Relaxed structures from a DFT study of these cases:
- Mg in place of one Ir atom in the top plane of the Ir(100) surface
- Mg in place of one Ir atom 1.8 Å below the Ir(100) surface
- Mg in place of one Ir atom 3.8 Å below the Ir(100) surface

They can include metastable forms, forms that only their symmetry keeps from distorting, and reference structures, such as a clean host or a free molecule. Many lattices were held, and may come from another functional. Learned potentials proposed many of the starting structures, and made any amorphous part.

A slab (47 Ir and 1 Mg atoms), relaxed in rev-vdW-DF2 with the first 16 atoms held:
48
Lattice="7.7231 0 0 0 7.7231 0 0 0 23.2" pbc="T T F"
Ir 1.931 0 5.5
Ir 5.792 0 5.5
Ir 0 1.931 5.5
Ir 3.862 1.931 5.5
Ir 1.931 3.862 5.5
Ir 5.792 3.862 5.5
Ir 0 5.792 5.5
Ir 3.862 5.792 5.5
Ir 0 0 7.431
Ir 3.862 0 7.431
Ir 1.931 1.931 7.431
Ir 5.792 1.931 7.431
Ir 0 3.862 7.431
Ir 3.862 3.862 7.431
Ir 1.931 5.792 7.431
Ir 5.792 5.792 7.431
Ir 5.792 3.864 9.35
Ir 3.864 5.792 9.35
Ir 7.721 5.792 9.35
Ir 5.792 7.721 9.35
Ir 3.868 1.931 9.361
Ir 7.717 1.931 9.361
Ir 1.931 3.868 9.361
Ir 1.931 7.717 9.361
Ir 0.004 0.004 11.289
Ir 3.858 0.004 11.289
Ir 1.931 1.931 11.302
Ir 5.792 1.931 11.279
Ir 0.003 3.858 11.289
Ir 3.858 3.858 11.289
Ir 1.931 5.792 11.279
Ir 5.792 5.792 11.288
Ir 5.792 0.015 13.196
Ir 5.792 3.847 13.197
Ir 0.015 5.792 13.196
Ir 3.846 5.792 13.196
Ir 1.931 0.024 13.261
Ir 0.024 1.931 13.261
Ir 3.837 1.931 13.26
Ir 1.931 3.837 13.26
Ir 5.792 1.931 15.044
Ir 1.931 5.792 15.044
Ir 5.792 5.792 15.044
Ir 3.912 3.912 15.05
Ir 7.673 3.912 15.05
Ir 3.912 7.673 15.051
Ir 7.673 7.673 15.05
Mg 1.931 1.93 15.484

A slab (47 Ir and 1 Mg atoms), relaxed in rev-vdW-DF2 with the first 16 atoms held:
48
Lattice="7.7231 0 0 0 7.7231 0 0 0 23.2" pbc="T T F"
Ir 1.931 0 5.5
Ir 5.792 0 5.5
Ir 0 1.931 5.5
Ir 3.862 1.931 5.5
Ir 1.931 3.862 5.5
Ir 5.792 3.862 5.5
Ir 0 5.792 5.5
Ir 3.862 5.792 5.5
Ir 0 0 7.431
Ir 3.862 0 7.431
Ir 1.931 1.931 7.431
Ir 5.792 1.931 7.431
Ir 0 3.862 7.431
Ir 3.862 3.862 7.431
Ir 1.931 5.792 7.431
Ir 5.792 5.792 7.431
Ir 1.931 0 9.338
Ir 5.792 3.861 9.338
Ir 5.792 0 9.356
Ir 0 1.931 9.354
Ir 3.861 1.931 9.354
Ir 1.931 3.861 9.369
Ir 0 5.792 9.355
Ir 3.861 5.792 9.354
Ir 3.865 0 11.286
Ir 7.72 0 11.286
Ir 1.931 1.913 11.279
Ir 5.792 1.927 11.286
Ir 3.879 3.861 11.279
Ir 7.705 3.861 11.279
Ir 1.931 5.809 11.279
Ir 5.792 5.795 11.286
Ir 1.931 0 13.247
Ir 5.792 0 13.247
Ir 3.873 1.919 13.227
Ir 7.712 1.919 13.227
Mg 1.931 3.861 13.173
Ir 5.792 3.862 13.248
Ir 3.873 5.804 13.227
Ir 7.712 5.803 13.227
Ir 0 0 15.067
Ir 3.862 0 15.067
Ir 5.793 1.93 15.067
Ir 1.931 1.967 15.056
Ir 0.037 3.861 15.057
Ir 3.825 3.861 15.057
Ir 1.931 5.755 15.056
Ir 5.793 5.792 15.067

A slab (47 Ir and 1 Mg atoms), relaxed in rev-vdW-DF2 with the first 16 atoms held:
48
Lattice="7.7231 0 0 0 7.7231 0 0 0 23.2" pbc="T T F"
Ir 1.931 0 5.5
Ir 5.792 0 5.5
Ir 0 1.931 5.5
Ir 3.862 1.931 5.5
Ir 1.931 3.862 5.5
Ir 5.792 3.862 5.5
Ir 0 5.792 5.5
Ir 3.862 5.792 5.5
Ir 0 0 7.431
Ir 3.862 0 7.431
Ir 1.931 1.931 7.431
Ir 5.792 1.931 7.431
Ir 0 3.862 7.431
Ir 3.862 3.862 7.431
Ir 1.931 5.792 7.431
Ir 5.792 5.792 7.431
Ir 1.936 0 9.353
Ir 5.787 0 9.353
Ir 0 1.936 9.353
Ir 3.862 1.922 9.351
Ir 1.922 3.862 9.351
Ir 5.802 3.862 9.351
Ir 0 5.787 9.353
Ir 3.862 5.802 9.351
Ir 0 0 11.296
Ir 3.862 0 11.291
Ir 1.912 1.912 11.289
Ir 5.811 1.912 11.289
Ir 0 3.862 11.29
Mg 3.861 3.862 11.28
Ir 1.912 5.812 11.289
Ir 5.811 5.812 11.289
Ir 1.938 0.001 13.245
Ir 5.785 0.001 13.244
Ir 0 1.939 13.245
Ir 3.861 1.936 13.25
Ir 1.936 3.862 13.249
Ir 5.787 3.862 13.25
Ir 0 5.786 13.244
Ir 3.861 5.788 13.25
Ir 0 0.001 15.061
Ir 3.861 0.001 15.071
Ir 1.925 1.926 15.079
Ir 5.798 1.926 15.079
Ir 0 3.862 15.071
Ir 3.861 3.862 15.064
Ir 1.925 5.799 15.079
Ir 5.798 5.799 15.079
